Relaxed crystal structures

HoPt5Si (P4/mmm), relaxed in r2SCAN:
{"group": "P4/mmm", "cell": {"a": 3.997, "c": 7.151}, "sites": [["Ho", "1a", 0, 0, 0], ["Pt", "1c", 0.5, 0.5, 0], ["Pt", "4i", 0, 0.5, 0.2982], ["Si", "1d", 0.5, 0.5, 0.5]]}

Y3Ni2Si2 (Immm), relaxed in r2SCAN:
{"group": "Immm", "cell": {"a": 4.054, "b": 4.139, "c": 16.788}, "sites": [["Y", "2a", 0, 0, 0], ["Y", "4j", 0.5, 0, 0.1802], ["Ni", "4i", 0, 0, 0.431], ["Si", "4j", 0.5, 0, 0.3635]]}

Y3Ni2Si2 (Pbcm), relaxed in r2SCAN:
{"group": "Pbcm", "cell": {"a": 5.528, "b": 7.711, "c": 12.441}, "sites": [["Y", "8e", 0.1329, 0.3918, 0.1027], ["Y", "4d", 0.636, 0.2479, 0.25], ["Ni", "8e", 0.3819, 0.0336, 0.0876], ["Si", "4c", 0.636, 0.25, 0], ["Si", "4d", 0.1615, 0.0968, 0.25]]}

TiNiPt6 (P4/mmm), relaxed in r2SCAN:
{"group": "P4/mmm", "cell": {"a": 5.499, "c": 3.886}, "sites": [["Ti", "1a", 0, 0, 0], ["Ni", "1c", 0.5, 0.5, 0], ["Pt", "2f", 0, 0.5, 0], ["Pt", "4k", 0.249, 0.249, 0.5]]}

TiNiPt6 (P4/mmm), relaxed in r2SCAN:
{"group": "P4/mmm", "cell": {"a": 3.889, "c": 7.773}, "sites": [["Ti", "1a", 0, 0, 0], ["Ni", "1b", 0, 0, 0.5], ["Pt", "1c", 0.5, 0.5, 0], ["Pt", "1d", 0.5, 0.5, 0.5], ["Pt", "4i", 0, 0.5, 0.2487]]}
